Relaxed point defects in TeBe4O7 (P63mc)

Each is one defect in a periodic cell, named by the atoms that it adds and removes. Nearby atoms may have rearranged, and its site needn't be the most stable one. Unless it was free, the lattice is the bulk crystal's, which may come from another functional.

One interstitial Te atom (Be32O56Te9, charge +3, atomic moments summing to 0.9 μB), loosely relaxed in r2SCAN:
97
Lattice="-5.3658 0 8.7441 -5.3658 0 -8.7441 -5.3658 -9.2939 0" pbc="T T T"
Be -7.964 -4.574 -8.236
Be -5.396 -0.135 -8.227
O -10.5 -7.87 -7.575
O -9.185 -5.584 -7.582
Be -8.05 -3.096 -5.979
Be -6.717 -0.795 -5.971
Be -10.781 -7.808 -5.902
Be -9.381 -5.366 -5.909
O -9.339 -7.017 -5.571
O -8.043 -4.642 -5.462
O -6.72 -2.325 -5.474
O -5.373 -0.032 -5.442
Te -5.373 -3.099 -4.366
Te -8.015 -7.785 -4.314
Be -8.066 -4.619 -3.851
Be -5.382 -0.036 -3.82
O -9.41 -8.531 -3.268
O -8.106 -6.176 -3.309
O -9.393 -3.888 -3.257
O -6.757 -3.866 -3.289
O -5.368 -1.546 -3.251
O -12.061 -8.529 -3.246
Be -8.168 -6.172 -1.701
Be -6.791 -3.804 -1.701
Be -3.997 -3.833 -1.664
Be -6.73 -8.588 -1.637
Be -12.046 -8.549 -1.638
Be -9.398 -8.549 -1.62
Be -9.42 -3.87 -1.633
Be -5.353 -1.551 -1.627
O -6.854 -7.006 -1.201
O -5.418 -4.524 -1.184
O -9.408 -6.993 -1.12
O -10.751 -4.642 -1.081
O -8.078 -4.647 -1.117
O -9.417 -2.332 -1.081
O -6.705 -2.32 -1.115
O -4.042 -2.336 -1.088
O -5.363 -0.013 -1.107
O -2.692 0 -1.094
O -13.41 -9.271 -1.029
O -12.106 -7.008 -1.025
Te -5.648 -6.048 -0.129
Te -10.691 -6.201 0.013
Te -8.033 -1.604 0.013
Te -2.694 -1.557 0.012
Be -8.156 -4.601 0.528
Be -5.346 -0.025 0.525
Te -13.899 -7.483 0.998
O -10.743 -7.773 1.11
O -12.111 -5.489 1.12
O -9.402 -5.409 1.134
O -6.85 -5.364 1.141
O -8.077 -3.12 1.13
O -2.696 -3.129 1.119
O -6.7 -0.769 1.108
O -4.039 -0.779 1.116
O -1.336 -0.766 1.124
O -9.364 -0.738 1.12
Be -6.682 -0.805 2.748
Be -10.705 -7.774 2.753
Be -12.058 -5.402 2.804
Be -9.39 -5.429 2.784
Be -6.731 -5.418 2.786
Be -8.052 -3.116 2.778
Be -9.408 -0.819 2.802
Be -4.029 -0.789 2.752
O -13.417 -9.292 3.241
O -12.084 -6.988 3.254
O -9.406 -6.975 3.291
O -6.682 -6.978 3.268
O -10.734 -4.676 3.293
O -8.055 -4.657 3.285
O -5.361 -4.678 3.255
O -9.376 -2.326 3.284
O -6.727 -2.325 3.281
O -4.014 -2.326 3.283
O -5.364 -0.015 3.266
O -2.686 -0.029 3.293
Te -8.052 -7.764 4.382
Te -5.372 -3.097 4.384
Be -8.057 -4.641 4.899
Be -5.348 -0.036 4.887
O -12.034 -8.563 5.488
O -9.418 -8.528 5.495
O -8.06 -6.189 5.485
O -9.376 -3.882 5.474
O -6.724 -3.893 5.48
O -5.366 -1.539 5.491
Be -9.386 -8.619 7.069
Be -7.972 -6.17 7.062
Be -6.716 -3.867 7.106
Be -5.385 -1.564 7.113
O -8.056 -4.655 7.635
O -5.372 -0.011 7.648
O -6.697 -2.342 7.666
O -9.188 -7.102 7.812

O in place of one Be atom (Be31O57Te8, charge +2), loosely relaxed in r2SCAN:
96
Lattice="-5.3658 0 8.7441 -5.3658 0 -8.7441 -5.3658 -9.2939 0" pbc="T T T"
Be -8.013 -4.653 -8.245
O -5.409 -0.287 -8.037
O -10.477 -7.601 -7.508
O -6.584 -0.811 -7.501
Be -9.384 -5.384 -6.011
Be -8.044 -3.096 -5.993
Be -10.728 -7.715 -5.909
Be -4.058 -0.781 -5.757
Be -6.699 -0.775 -5.749
O -8.044 -4.635 -5.495
O -10.739 -9.266 -5.388
O -9.419 -6.91 -5.407
O -6.726 -2.318 -5.43
Te -8.04 -7.717 -4.367
Te -5.368 -3.132 -4.352
Be -8.054 -4.648 -3.862
Be -10.736 -9.263 -3.768
O -8.024 -6.171 -3.252
O -9.373 -3.879 -3.287
O -6.728 -3.9 -3.273
O -5.374 -1.535 -3.271
O -12.081 -8.523 -3.244
O -9.384 -8.529 -3.247
Be -6.698 -8.516 -1.655
Be -9.393 -3.902 -1.66
Be -6.713 -3.921 -1.663
Be -4.023 -3.925 -1.67
Be -5.373 -1.539 -1.676
Be -12.076 -8.497 -1.618
Be -9.399 -8.503 -1.623
Be -8.048 -6.198 -1.615
O -4.076 -2.369 -1.153
O -13.45 -9.27 -1.054
O -8.035 -9.285 -1.077
O -12.094 -6.978 -1.098
O -9.371 -6.984 -1.098
O -10.73 -4.628 -1.116
O -8.052 -4.649 -1.117
O -5.369 -4.639 -1.136
O -6.663 -2.365 -1.144
O -9.404 -2.32 -1.131
O -5.373 -0.007 -1.12
O -6.726 -7.008 -1.045
Te -7.989 -1.599 -0.097
Te -2.756 -1.598 -0.097
Te -10.734 -6.196 -0.007
Te -5.354 -6.17 -0.014
Be -10.74 -9.268 0.505
Be -8.066 -4.663 0.507
O -10.735 -7.768 1.094
O -12.082 -5.404 1.097
O -9.376 -5.412 1.094
O -6.722 -5.388 1.083
O -4.004 -5.341 1.089
O -8.099 -3.079 1.087
O -2.642 -3.083 1.086
O -6.742 -0.77 1.077
O -4.008 -0.773 1.076
O -9.685 -0.991 1.232
Be -10.737 -7.747 2.73
Be -12.076 -5.413 2.733
Be -9.388 -5.415 2.729
Be -6.721 -5.408 2.716
Be -6.717 -0.775 2.733
Be -4.031 -0.78 2.737
Be -8.05 -3.096 2.753
O -13.444 -9.29 3.236
O -5.375 -4.662 3.248
O -8.051 -4.638 3.24
O -6.727 -2.312 3.237
O -4.01 -2.32 3.235
O -5.373 -0.004 3.224
O -12.064 -6.954 3.26
O -9.411 -6.956 3.256
O -6.706 -6.955 3.253
O -10.73 -4.651 3.251
O -9.353 -2.315 3.347
O -2.684 -0.019 3.274
Te -5.369 -3.109 4.342
Te -8.054 -7.713 4.364
Be -8.037 -4.647 4.873
Be -5.362 -0.001 4.869
O -12.068 -8.535 5.447
O -9.404 -8.509 5.444
O -5.361 -1.542 5.417
O -8.034 -6.163 5.469
O -9.372 -3.91 5.469
O -6.729 -3.862 5.461
Be -5.363 -1.536 7.027
Be -9.409 -8.489 7.084
Be -8.041 -6.183 7.102
Be -6.7 -3.893 7.088
O -5.364 -0.004 7.34
O -9.377 -6.96 7.624
O -8.04 -4.638 7.62
O -6.679 -2.318 7.65

O in place of one Be atom (Be31O57Te8, charge -2), loosely relaxed in r2SCAN:
96
Lattice="-5.3658 0 8.7441 -5.3658 0 -8.7441 -5.3658 -9.2939 0" pbc="T T T"
Be -8.021 -4.668 -8.212
Be -5.376 -0.019 -8.229
Be -10.787 -7.747 -5.988
Be -9.433 -5.415 -5.987
Be -8.055 -3.118 -5.973
Be -6.715 -0.793 -5.969
O -9.408 -6.986 -5.474
O -8.036 -4.659 -5.469
O -5.38 -0.028 -5.457
O -6.727 -2.335 -5.443
Te -8.065 -7.753 -4.375
Te -5.356 -3.119 -4.338
Be -8.059 -4.642 -3.834
Be -5.391 -0.021 -3.829
O -9.414 -8.541 -3.251
O -8.058 -6.189 -3.257
O -12.071 -8.582 -3.212
O -9.347 -3.851 -3.241
O -6.725 -3.889 -3.225
O -5.394 -1.547 -3.219
Be -6.702 -8.538 -1.653
Be -12.053 -8.527 -1.618
Be -9.391 -8.538 -1.619
Be -8.02 -6.194 -1.603
Be -9.375 -3.859 -1.649
Be -6.706 -3.907 -1.561
Be -4.018 -3.904 -1.614
Be -5.388 -1.565 -1.598
O -6.685 -7.014 -1.152
O -9.409 -2.294 -1.154
O -13.41 -9.267 -1.099
O -12.047 -6.979 -1.089
O -9.347 -6.999 -1.078
O -5.341 -4.695 -1.119
O -10.716 -4.626 -1.086
O -8.072 -4.647 -1.096
O -4.054 -2.357 -1.066
O -5.36 -0.014 -1.085
O -2.681 -0.007 -1.101
O -6.707 -2.351 -1.032
Te -5.269 -6.282 -0.019
Te -10.695 -6.192 0.024
Te -2.687 -1.569 0.015
Te -8.098 -1.509 0.011
Be -5.371 -0.009 0.541
Be -8.151 -4.447 0.566
O -10.723 -7.77 1.117
O -5.32 -7.842 1.093
O -3.928 -5.464 1.095
O -12.053 -5.412 1.117
O -9.341 -5.429 1.124
O -6.719 -4.376 1.125
O -2.671 -3.133 1.118
O -8.424 -2.964 1.133
O -6.707 -0.764 1.112
O -4.043 -0.774 1.111
O -1.331 -0.79 1.115
O -9.422 -0.692 1.11
O -6.561 -5.789 1.247
Be -10.725 -7.758 2.761
Be -12.079 -5.422 2.766
Be -9.34 -5.423 2.795
Be -8.063 -3.156 2.775
Be -9.421 -0.772 2.76
Be -6.718 -0.8 2.754
Be -4.029 -0.797 2.76
O -6.689 -7.077 3.336
O -12.064 -6.975 3.274
O -9.424 -6.984 3.299
O -10.762 -4.68 3.299
O -8.206 -4.573 3.342
O -9.393 -2.271 3.348
O -6.739 -2.325 3.26
O -3.999 -2.31 3.276
O -2.704 -0.074 3.294
O -8.057 -0.026 3.277
O -5.376 -0.016 3.251
O -5.285 -4.68 3.352
Te -5.375 -3.156 4.343
Te -8.022 -7.757 4.368
Be -8.028 -4.672 4.852
Be -5.37 -0.034 4.875
O -5.396 -1.554 5.448
O -12.067 -8.552 5.46
O -9.409 -8.562 5.46
O -8.047 -6.198 5.493
O -9.38 -3.883 5.53
O -6.726 -3.885 5.497
Be -9.387 -8.56 7.068
Be -7.998 -6.198 7.09
Be -6.706 -3.886 7.104
Be -5.379 -1.554 7.07
O -9.308 -7.032 7.611
O -8.028 -4.664 7.643
O -6.694 -2.343 7.65
O -5.368 -0.017 7.608

O in place of one Be atom (Be31O57Te8, charge +1, atomic moments summing to 0.9 μB), loosely relaxed in r2SCAN:
96
Lattice="-5.3658 0 8.7441 -5.3658 0 -8.7441 -5.3658 -9.2939 0" pbc="T T T"
Be -8.027 -4.645 -8.239
O -5.392 -0.361 -8.034
O -6.587 -0.894 -7.505
Be -10.728 -7.714 -5.951
Be -9.381 -5.398 -6.023
Be -8.045 -3.098 -5.996
Be -6.694 -0.771 -5.792
Be -4.052 -0.777 -5.803
O -8.043 -4.636 -5.495
O -10.735 -9.268 -5.406
O -9.414 -6.922 -5.422
O -6.728 -2.316 -5.421
Te -8.051 -7.717 -4.369
Te -5.365 -3.123 -4.344
Be -8.056 -4.652 -3.863
Be -10.734 -9.262 -3.784
O -8.034 -6.167 -3.256
O -9.375 -3.882 -3.289
O -6.728 -3.898 -3.269
O -5.373 -1.531 -3.267
O -12.076 -8.523 -3.244
O -9.392 -8.526 -3.246
Be -6.687 -8.499 -1.66
Be -9.395 -3.897 -1.662
Be -6.71 -3.915 -1.654
Be -4.026 -3.917 -1.656
Be -5.372 -1.537 -1.667
Be -12.078 -8.501 -1.616
Be -9.394 -8.505 -1.621
Be -8.042 -6.192 -1.623
O -13.45 -9.269 -1.053
O -8.028 -9.276 -1.07
O -12.096 -6.976 -1.092
O -9.371 -6.98 -1.095
O -6.722 -6.984 -1.073
O -10.732 -4.633 -1.119
O -8.055 -4.643 -1.121
O -5.369 -4.631 -1.122
O -6.671 -2.356 -1.14
O -4.068 -2.358 -1.145
O -9.411 -2.326 -1.135
O -5.371 -0.005 -1.114
Te -8.015 -1.6 -0.081
Te -2.733 -1.597 -0.086
Te -10.73 -6.192 -0.005
Te -5.356 -6.168 0.005
Be -10.737 -9.274 0.512
Be -8.064 -4.655 0.507
O -10.734 -7.766 1.096
O -12.08 -5.399 1.096
O -9.378 -5.408 1.097
O -6.733 -5.366 1.087
O -3.997 -5.334 1.089
O -8.082 -3.094 1.092
O -2.644 -3.088 1.089
O -6.741 -0.768 1.083
O -4.003 -0.766 1.082
O -5.244 -7.591 1.21
O -9.617 -1.041 1.241
Be -10.735 -7.745 2.735
Be -12.077 -5.414 2.733
Be -9.387 -5.415 2.733
Be -6.719 -5.408 2.715
Be -6.718 -0.772 2.74
Be -4.025 -0.776 2.742
Be -8.047 -3.1 2.753
O -13.439 -9.291 3.241
O -5.371 -4.663 3.247
O -8.052 -4.639 3.247
O -6.723 -2.313 3.239
O -4.007 -2.319 3.237
O -5.371 -0.002 3.231
O -12.063 -6.954 3.254
O -9.408 -6.954 3.257
O -6.701 -6.948 3.275
O -10.731 -4.652 3.258
O -2.677 -0.013 3.267
O -9.349 -2.314 3.353
Te -5.366 -3.109 4.342
Te -8.049 -7.717 4.37
Be -10.732 -9.289 4.884
Be -8.038 -4.648 4.879
O -12.076 -8.522 5.439
O -9.394 -8.511 5.442
O -5.363 -1.546 5.413
O -8.039 -6.163 5.476
O -9.373 -3.906 5.477
O -6.726 -3.868 5.458
Be -5.364 -1.52 7.027
Be -9.418 -8.487 7.085
Be -8.051 -6.184 7.109
Be -6.701 -3.888 7.087
O -10.733 -9.284 7.325
O -9.376 -6.961 7.634
O -8.039 -4.636 7.621
O -6.676 -2.321 7.635

O in place of one Be atom (Be31O57Te8, charge -1, atomic moments summing to 0.9 μB), loosely relaxed in r2SCAN:
96
Lattice="-5.3658 0 8.7441 -5.3658 0 -8.7441 -5.3658 -9.2939 0" pbc="T T T"
Be -8.034 -4.662 -8.21
Be -5.362 -0.04 -8.235
Be -10.759 -7.752 -5.978
Be -9.435 -5.415 -5.954
Be -8.057 -3.112 -5.968
Be -6.709 -0.788 -5.975
O -9.406 -6.975 -5.452
O -8.048 -4.658 -5.464
O -5.372 -0.018 -5.462
O -6.73 -2.328 -5.437
Te -8.057 -7.748 -4.362
Te -5.373 -3.111 -4.331
Be -8.06 -4.647 -3.828
Be -5.379 -0.016 -3.831
O -12.056 -8.556 -3.24
O -9.405 -8.539 -3.244
O -8.046 -6.185 -3.235
O -9.359 -3.87 -3.238
O -6.734 -3.889 -3.21
O -5.4 -1.542 -3.215
Be -6.692 -8.556 -1.655
Be -12.042 -8.531 -1.638
Be -9.381 -8.535 -1.613
Be -8.022 -6.192 -1.587
Be -9.384 -3.861 -1.644
Be -6.715 -3.896 -1.569
Be -4.017 -3.9 -1.611
Be -5.375 -1.561 -1.595
O -13.394 -9.286 -1.12
O -12.044 -6.986 -1.108
O -9.334 -6.994 -1.052
O -6.654 -7.011 -1.146
O -5.356 -4.692 -1.057
O -10.722 -4.628 -1.081
O -4.046 -2.359 -1.072
O -9.4 -2.308 -1.129
O -5.353 -0.01 -1.09
O -2.669 -0.002 -1.095
O -8.067 -4.636 -1.046
O -6.685 -2.363 -1.01
Te -5.21 -6.326 -0.064
Te -10.717 -6.199 0.018
Te -2.682 -1.569 0.016
Te -8.073 -1.505 0.013
Be -5.365 -0.004 0.538
Be -8.293 -4.424 0.582
O -10.728 -7.765 1.116
O -5.271 -7.844 1.08
O -6.724 -5.92 1.11
O -3.984 -5.462 1.103
O -12.086 -5.425 1.116
O -9.401 -5.396 1.141
O -2.677 -3.137 1.121
O -6.702 -0.75 1.11
O -4.043 -0.782 1.107
O -1.318 -0.792 1.112
O -9.414 -0.715 1.109
O -6.779 -4.593 1.211
O -8.321 -2.964 1.154
Be -10.725 -7.751 2.761
Be -12.089 -5.419 2.769
Be -9.371 -5.404 2.81
Be -8.101 -3.097 2.825
Be -9.413 -0.761 2.763
Be -6.713 -0.78 2.753
Be -4.026 -0.786 2.756
O -5.372 -0.006 3.249
O -6.685 -7.061 3.282
O -12.061 -6.966 3.283
O -9.42 -6.965 3.287
O -10.773 -4.667 3.308
O -5.308 -4.644 3.304
O -8.208 -4.548 3.326
O -6.74 -2.309 3.259
O -3.995 -2.299 3.282
O -2.693 -0.055 3.271
O -8.056 -0.012 3.277
O -9.404 -2.259 3.359
Te -8.014 -7.748 4.335
Te -5.373 -3.137 4.338
Be -8.021 -4.664 4.849
Be -5.357 -0.027 4.871
O -9.392 -8.556 5.443
O -12.056 -8.55 5.467
O -8.025 -6.188 5.467
O -9.395 -3.895 5.53
O -6.728 -3.875 5.493
O -5.382 -1.55 5.458
Be -9.362 -8.588 7.039
Be -7.969 -6.192 7.06
Be -6.709 -3.881 7.106
Be -5.371 -1.56 7.079
O -9.27 -7.046 7.579
O -8.036 -4.669 7.643
O -5.349 -0.02 7.606
O -6.688 -2.345 7.655

O in place of one Te atom (Be32O57Te7, charge -2, atomic moments summing to 1.7 μB), loosely relaxed in r2SCAN:
96
Lattice="-5.3658 0 8.7441 -5.3658 0 -8.7441 -5.3658 -9.2939 0" pbc="T T T"
Be -10.701 -9.274 -8.213
Be -8.161 -4.699 -8.249
O -10.615 -7.95 -7.507
Be -9.349 -5.434 -6.078
Be -10.687 -7.783 -6.014
Be -8.032 -3.125 -6.022
Be -6.67 -0.774 -6.009
O -8.022 -4.642 -5.453
O -6.702 -2.32 -5.495
O -9.391 -6.951 -5.401
O -5.339 -0.046 -5.424
Te -5.35 -3.106 -4.373
Te -8.034 -7.738 -4.339
Be -8.04 -4.638 -3.856
Be -5.352 -0.016 -3.823
O -12.051 -8.538 -3.252
O -9.389 -3.892 -3.281
O -6.764 -3.825 -3.31
O -5.343 -1.543 -3.261
O -9.385 -8.536 -3.235
O -8.004 -6.169 -3.232
Be -12.085 -8.51 -1.612
Be -9.386 -8.51 -1.604
Be -8.093 -6.131 -1.612
Be -9.41 -3.852 -1.644
Be -6.669 -3.86 -1.649
Be -4.068 -3.918 -1.624
Be -5.35 -1.553 -1.62
Be -6.663 -8.49 -1.533
O -5.388 -4.44 -1.21
O -13.417 -9.266 -1.074
O -10.727 -9.284 -1.104
O -8.033 -9.242 -1.065
O -12.09 -6.969 -1.114
O -9.412 -6.952 -1.117
O -10.75 -4.612 -1.12
O -8.086 -4.611 -1.142
O -9.417 -2.321 -1.112
O -6.713 -2.282 -1.133
O -4.007 -2.291 -1.118
O -6.877 -6.949 -0.904
Te -10.771 -6.181 -0.016
Te -2.672 -1.555 -0.001
Te -8.04 -1.546 -0.009
O -6.056 -6.303 0.088
Be -10.727 -9.289 0.525
Be -8.096 -4.638 0.454
O -6.925 -5.621 1.026
O -10.732 -7.757 1.1
O -12.102 -5.416 1.1
O -9.426 -5.369 1.081
O -7.995 -3.145 1.079
O -2.685 -3.119 1.096
O -9.391 -0.835 1.124
O -6.681 -0.766 1.114
O -4.034 -0.751 1.112
O -1.309 -0.803 1.103
O -3.967 -5.377 1.159
Be -10.723 -7.75 2.733
Be -6.671 -5.494 2.692
Be -12.086 -5.417 2.731
Be -9.38 -5.427 2.713
Be -8.035 -3.126 2.708
Be -6.696 -0.766 2.74
Be -4.014 -0.769 2.738
Be -9.381 -0.786 2.76
O -9.384 -6.973 3.238
O -8.018 -4.675 3.194
O -5.371 -4.66 3.213
O -6.721 -2.314 3.248
O -10.726 -9.291 3.264
O -12.041 -6.964 3.286
O -6.653 -6.986 3.286
O -10.722 -4.682 3.266
O -9.357 -2.337 3.252
O -3.995 -2.313 3.268
O -8.03 -0.024 3.308
O -2.662 -0.023 3.261
Te -5.367 -3.109 4.341
Te -8.031 -7.75 4.371
Be -8.029 -4.656 4.849
Be -10.723 -9.29 4.904
O -9.385 -8.569 5.445
O -8.012 -6.166 5.425
O -9.325 -3.867 5.419
O -6.718 -3.88 5.446
O -12.024 -8.471 5.534
O -5.38 -1.536 5.456
Be -9.386 -8.453 7.139
Be -8.13 -6.19 7.114
Be -6.742 -3.871 7.104
Be -5.372 -1.527 7.107
O -9.327 -7.001 7.506
O -8.043 -4.634 7.602
O -6.69 -2.321 7.616
O -5.36 -0.001 7.636

O in place of one Te atom (Be32O57Te7, charge -4, atomic moments summing to 1.8 μB), loosely relaxed in r2SCAN:
96
Lattice="-5.3658 0 8.7441 -5.3658 0 -8.7441 -5.3658 -9.2939 0" pbc="T T T"
Be -10.729 -9.137 -8.238
Be -8.086 -4.688 -8.207
Be -10.728 -7.762 -6.114
Be -9.391 -5.43 -6.077
Be -8.038 -3.13 -6.017
Be -6.675 -0.749 -6.023
O -9.396 -6.977 -5.451
O -8.007 -4.626 -5.434
O -6.723 -2.31 -5.442
O -5.363 -0.049 -5.414
Te -8.061 -7.735 -4.369
Te -5.367 -3.103 -4.353
Be -8.056 -4.654 -3.846
Be -5.365 -0.006 -3.829
O -8.132 -6.157 -3.304
O -9.362 -3.853 -3.256
O -12.056 -8.543 -3.244
O -9.405 -8.548 -3.243
O -6.721 -3.886 -3.239
O -5.365 -1.549 -3.222
Be -12.091 -8.525 -1.606
Be -9.366 -8.524 -1.603
Be -6.673 -8.451 -1.623
Be -8.016 -6.236 -1.618
Be -9.386 -3.88 -1.62
Be -6.75 -3.911 -1.591
Be -3.979 -3.911 -1.59
Be -5.364 -1.572 -1.587
O -6.868 -7.053 -1.277
O -12.042 -6.989 -1.095
O -9.412 -6.988 -1.088
O -10.729 -4.629 -1.11
O -8.075 -4.646 -1.116
O -5.364 -4.609 -1.13
O -6.687 -2.368 -1.065
O -4.042 -2.368 -1.065
O -9.413 -2.34 -1.12
O -8.029 -0.05 -1.118
O -5.362 -0.02 -1.094
O -2.693 -0.044 -1.113
O -5.365 -5.699 -0.29
Te -10.732 -6.199 0.009
Te -8.071 -1.561 0.01
Te -2.65 -1.558 0.007
Be -8.012 -4.692 0.538
Be -5.361 -0.013 0.532
O -10.731 -7.785 1.116
O -12.054 -5.415 1.11
O -9.417 -5.405 1.111
O -8.134 -3.094 1.11
O -2.587 -3.089 1.107
O -9.41 -0.795 1.098
O -6.68 -0.782 1.108
O -4.038 -0.777 1.107
O -1.308 -0.803 1.099
O -5.369 -7.868 1.191
O -6.845 -5.262 1.215
O -3.897 -5.235 1.215
Be -10.731 -7.752 2.738
Be -12.092 -5.417 2.739
Be -9.372 -5.415 2.739
Be -6.707 -5.432 2.67
Be -8.058 -3.129 2.73
Be -6.713 -0.775 2.731
Be -4.014 -0.775 2.731
Be -9.416 -0.748 2.721
O -8.054 -0.018 3.246
O -5.363 -0.013 3.234
O -2.672 -0.021 3.247
O -12.044 -6.957 3.273
O -9.417 -6.957 3.27
O -6.688 -6.975 3.301
O -10.732 -4.66 3.286
O -8.09 -4.627 3.312
O -9.375 -2.311 3.299
O -6.727 -2.323 3.257
O -4.004 -2.325 3.254
O -5.366 -4.702 3.366
Te -8.034 -7.736 4.372
Te -5.365 -3.118 4.365
Be -8.041 -4.657 4.9
Be -5.361 -0.008 4.866
O -12.069 -8.589 5.404
O -9.383 -8.591 5.405
O -7.971 -6.162 5.442
O -5.359 -1.541 5.448
O -9.379 -3.893 5.504
O -6.737 -3.851 5.488
Be -9.417 -8.451 7.12
Be -8.077 -6.237 7.125
Be -6.707 -3.882 7.124
Be -5.359 -1.521 7.106
O -9.215 -7.06 7.484
O -8.02 -4.646 7.627
O -6.67 -2.341 7.62
O -5.361 -0.017 7.592

O in place of one Te atom (Be32O57Te7, charge -6), loosely relaxed in r2SCAN:
96
Lattice="-5.3658 0 8.7441 -5.3658 0 -8.7441 -5.3658 -9.2939 0" pbc="T T T"
Be -10.694 -9.116 -8.275
Be -8.038 -4.64 -8.252
Be -10.76 -7.784 -6.121
Be -9.478 -5.426 -6.047
Be -8.061 -3.086 -6.041
Be -6.712 -0.766 -6.036
O -9.419 -6.956 -5.517
O -8.082 -4.644 -5.51
O -6.903 -2.222 -5.543
O -5.38 -0.047 -5.433
Te -8.09 -7.732 -4.385
Te -5.38 -3.111 -4.331
Be -8.04 -4.664 -3.83
Be -5.381 -0.022 -3.828
O -9.427 -8.513 -3.254
O -8.202 -6.173 -3.314
O -9.373 -3.86 -3.269
O -12.071 -8.533 -3.245
O -6.787 -4.053 -3.102
O -5.376 -1.41 -3.132
Be -6.642 -8.399 -1.653
Be -12.09 -8.532 -1.614
Be -9.37 -8.511 -1.608
Be -7.966 -6.236 -1.603
Be -9.361 -3.899 -1.62
Be -3.963 -3.893 -1.569
Be -5.363 -1.53 -1.597
Be -6.696 -4.01 -1.512
O -6.768 -6.995 -1.329
O -8 -0.107 -1.161
O -10.722 -9.274 -1.052
O -8.039 -9.288 -1.124
O -12.003 -6.987 -1.132
O -9.362 -6.996 -1.057
O -8.086 -4.674 -1.063
O -10.726 -4.627 -1.115
O -9.411 -2.364 -1.134
O -3.992 -2.298 -1.092
O -6.658 -2.383 -1.05
O -5.257 -4.437 -0.797
Te -10.726 -6.205 0.001
O -4.921 -5.608 -0.002
Te -8.05 -1.589 -0.005
Te -2.639 -1.523 -0.019
Be -5.365 -0.004 0.548
Be -8.006 -4.734 0.566
O -9.398 -0.77 1.036
O -10.742 -7.78 1.133
O -12.157 -5.477 1.072
O -9.446 -5.402 1.102
O -4.055 -5.128 1.095
O -8.073 -3.126 1.088
O -2.624 -3.102 1.063
O -6.678 -0.782 1.114
O -4.035 -0.773 1.107
O -1.308 -0.753 1.058
O -5.334 -7.858 1.179
O -6.935 -5.365 1.287
Be -12.103 -5.446 2.712
Be -9.425 -5.421 2.746
Be -6.809 -5.444 2.713
Be -8.078 -3.106 2.725
Be -9.415 -0.766 2.684
Be -6.734 -0.778 2.733
Be -4.02 -0.773 2.731
Be -10.74 -7.745 2.754
O -13.43 -9.278 3.216
O -8.066 -9.277 3.22
O -10.783 -4.829 3.185
O -4.068 -2.33 3.222
O -9.249 -2.218 3.186
O -5.378 -0.016 3.231
O -12.076 -6.983 3.259
O -9.415 -6.978 3.273
O -6.684 -6.982 3.322
O -5.406 -4.704 3.348
O -6.713 -2.321 3.264
O -8.143 -4.608 3.354
Te -8.04 -7.74 4.38
Te -5.377 -3.121 4.368
Be -8.088 -4.639 4.937
Be -5.385 -0.02 4.858
O -12.089 -8.612 5.39
O -9.403 -8.63 5.388
O -7.948 -6.161 5.438
O -6.723 -3.859 5.494
O -5.365 -1.545 5.451
O -9.31 -3.974 5.633
Be -9.373 -8.517 7.073
Be -8.055 -6.254 7.09
Be -6.699 -3.881 7.117
Be -5.349 -1.529 7.103
O -9.094 -7.167 7.462
O -6.659 -2.339 7.62
O -5.35 -0.021 7.567
O -7.987 -4.658 7.654

O in place of one Te atom (Be32O57Te7, charge -1, atomic moments summing to 0.7 μB), loosely relaxed in r2SCAN:
96
Lattice="-5.3658 0 8.7441 -5.3658 0 -8.7441 -5.3658 -9.2939 0" pbc="T T T"
Be -10.736 -9.27 -8.246
Be -8.082 -4.667 -8.238
Be -10.756 -7.726 -6.06
Be -9.368 -5.406 -5.995
Be -8.044 -3.111 -5.996
Be -6.691 -0.767 -6.011
O -9.391 -6.952 -5.489
O -6.723 -2.314 -5.467
O -5.361 -0.004 -5.476
O -8.029 -4.634 -5.437
Te -8.053 -7.738 -4.381
Te -5.361 -3.098 -4.365
Be -10.734 -9.289 -3.859
Be -8.033 -4.628 -3.833
O -12.062 -8.541 -3.265
O -9.404 -8.515 -3.265
O -8.039 -6.178 -3.254
O -9.377 -3.878 -3.266
O -6.72 -3.876 -3.258
O -5.359 -1.524 -3.272
Be -6.687 -8.591 -1.647
Be -12.068 -8.525 -1.637
Be -9.389 -8.518 -1.625
Be -8.098 -6.142 -1.635
Be -9.394 -3.864 -1.629
Be -6.69 -3.871 -1.6
Be -4.035 -3.903 -1.618
Be -5.364 -1.542 -1.637
O -10.722 -9.289 -1.115
O -8.036 -9.265 -1.092
O -12.054 -6.977 -1.132
O -9.352 -6.979 -1.077
O -6.73 -6.987 -1.125
O -10.74 -4.632 -1.117
O -8.061 -4.637 -1.13
O -9.413 -2.333 -1.1
O -6.701 -2.305 -1.114
O -4.025 -2.311 -1.126
O -8.032 -0.013 -1.123
O -5.367 -4.409 -0.995
O -5.812 -6.459 -0.292
Te -10.747 -6.185 0.002
Te -2.68 -1.569 -0.002
Te -8.048 -1.549 0.004
Be -10.728 -9.292 0.517
Be -8.036 -4.661 0.504
O -10.728 -7.763 1.103
O -12.122 -5.428 1.104
O -9.441 -5.363 1.095
O -8.05 -3.109 1.096
O -2.709 -3.137 1.104
O -9.403 -0.765 1.099
O -6.683 -0.756 1.105
O -4.035 -0.76 1.101
O -1.312 -0.845 1.098
O -5.503 -7.899 1.157
O -6.917 -5.463 1.161
O -3.964 -5.385 1.168
Be -10.72 -7.744 2.738
Be -12.084 -5.41 2.749
Be -9.378 -5.409 2.726
Be -6.7 -5.446 2.685
Be -8.046 -3.113 2.728
Be -9.402 -0.766 2.734
Be -6.698 -0.77 2.735
Be -4.014 -0.763 2.737
O -5.35 -4.649 3.244
O -10.725 -9.29 3.252
O -12.043 -6.956 3.286
O -9.394 -6.957 3.25
O -10.735 -4.664 3.269
O -8.054 -4.64 3.26
O -9.375 -2.314 3.264
O -6.723 -2.308 3.266
O -3.995 -2.301 3.28
O -8.044 -0.018 3.274
O -2.671 0.001 3.254
O -6.655 -6.938 3.353
Te -8.038 -7.729 4.379
Te -5.364 -3.102 4.361
Be -8.049 -4.65 4.879
Be -5.353 0 4.883
O -12.051 -8.516 5.476
O -9.414 -8.522 5.46
O -8.082 -6.167 5.476
O -9.366 -3.885 5.468
O -6.719 -3.885 5.459
O -5.368 -1.531 5.465
Be -9.378 -8.514 7.125
Be -8.077 -6.19 7.122
Be -6.722 -3.883 7.097
Be -5.361 -1.553 7.106
O -8.042 -4.644 7.618
O -6.695 -2.34 7.623
O -5.363 -0.013 7.606
O -9.165 -7.106 7.745
